Relaxed structures: CsSbO3

In CsSbO3, one Sb atom in 8 was replaced by Sn or W. All runs used one cell of 40 atoms, in which the atoms and the lattice relaxed.

CsSbO3 (Pm-3m), relaxed in r2SCAN (VASP):
{"group": "Pm-3m", "cell": {"a": 4.133}, "sites": [["Cs", "1a", 0, 0, 0], ["O", "3c", 0, 0.5, 0.5], ["Sb", "1b", 0.5, 0.5, 0.5]]}

Sn substituting for Sb in CsSbO3 (Pm-3m), 1 in 8, relaxed in r2SCAN (VASP):
{"group": "Pm-3m", "cell": {"a": 8.29}, "sites": [["Cs", "8g", 0.2499, 0.2499, 0.2499], ["O", "6e", 0, 0, 0.2592], ["O", "6f", 0.251, 0.5, 0.5], ["O", "12h", 0, 0.2523, 0.5], ["Sb", "1b", 0.5, 0.5, 0.5], ["Sb", "3c", 0, 0.5, 0.5], ["Sb", "3d", 0, 0, 0.5], ["Sn", "1a", 0, 0, 0]]}

Sn substituting for Sb in CsSbO3 (Pm-3m), 1 in 8, relaxed in PBEsol (VASP):
{"group": "Pm-3m", "cell": {"a": 8.286}, "sites": [["Cs", "8g", 0.2499, 0.2499, 0.2499], ["O", "6e", 0, 0, 0.2582], ["O", "6f", 0.2508, 0.5, 0.5], ["O", "12h", 0, 0.252, 0.5], ["Sb", "1b", 0.5, 0.5, 0.5], ["Sb", "3c", 0, 0.5, 0.5], ["Sb", "3d", 0, 0, 0.5], ["Sn", "1a", 0, 0, 0]]}

W substituting for Sb in CsSbO3 (Pm-3m), 1 in 8, relaxed in r2SCAN (VASP) (doubtful: two programs disagree under PBEsol):
{"group": "R3m", "cell": {"a": 11.735, "c": 14.381}, "sites": [["Cs", "3a", 0, 0, 0.4985], ["Cs", "3a", 0, 0, 0.9984], ["Cs", "9b", 0.0009, 0.5005, 0.0008], ["Cs", "9b", 0.0015, 0.5007, 0.5008], ["O", "9b", 0.0806, 0.1613, 0.6665], ["O", "9b", 0.0838, 0.1677, 0.1655], ["O", "9b", 0.1547, 0.0774, 0.824], ["O", "9b", 0.1685, 0.0842, 0.3335], ["O", "18c", 0.0019, 0.2513, 0.5011], ["O", "18c", 0.0851, 0.4155, 0.6655], ["Sb", "3a", 0, 0, 0.2495], ["Sb", "9b", 0.0003, 0.5001, 0.75], ["Sb", "9b", 0.0097, 0.5049, 0.2543], ["W", "3a", 0, 0, 0.7541]]}

W substituting for Sb in CsSbO3 (Pm-3m), 1 in 8, relaxed in PBEsol (VASP) (doubtful: two programs disagree under PBEsol):
{"group": "R3m", "cell": {"a": 11.699, "c": 14.333}, "sites": [["Cs", "3a", 0, 0, 0.499], ["Cs", "3a", 0, 0, 0.9985], ["Cs", "9b", 0.0004, 0.5002, 0.0005], ["Cs", "9b", 0.0013, 0.5007, 0.5004], ["O", "9b", 0.08, 0.16, 0.6678], ["O", "9b", 0.0838, 0.1676, 0.1656], ["O", "9b", 0.156, 0.078, 0.8255], ["O", "9b", 0.1681, 0.0841, 0.3335], ["O", "18c", 0.0017, 0.2511, 0.5009], ["O", "18c", 0.0848, 0.4157, 0.6656], ["Sb", "3a", 0, 0, 0.2495], ["Sb", "9b", 0.0002, 0.5001, 0.7498], ["Sb", "9b", 0.0068, 0.5034, 0.2529], ["W", "3a", 0, 0, 0.7527]]}
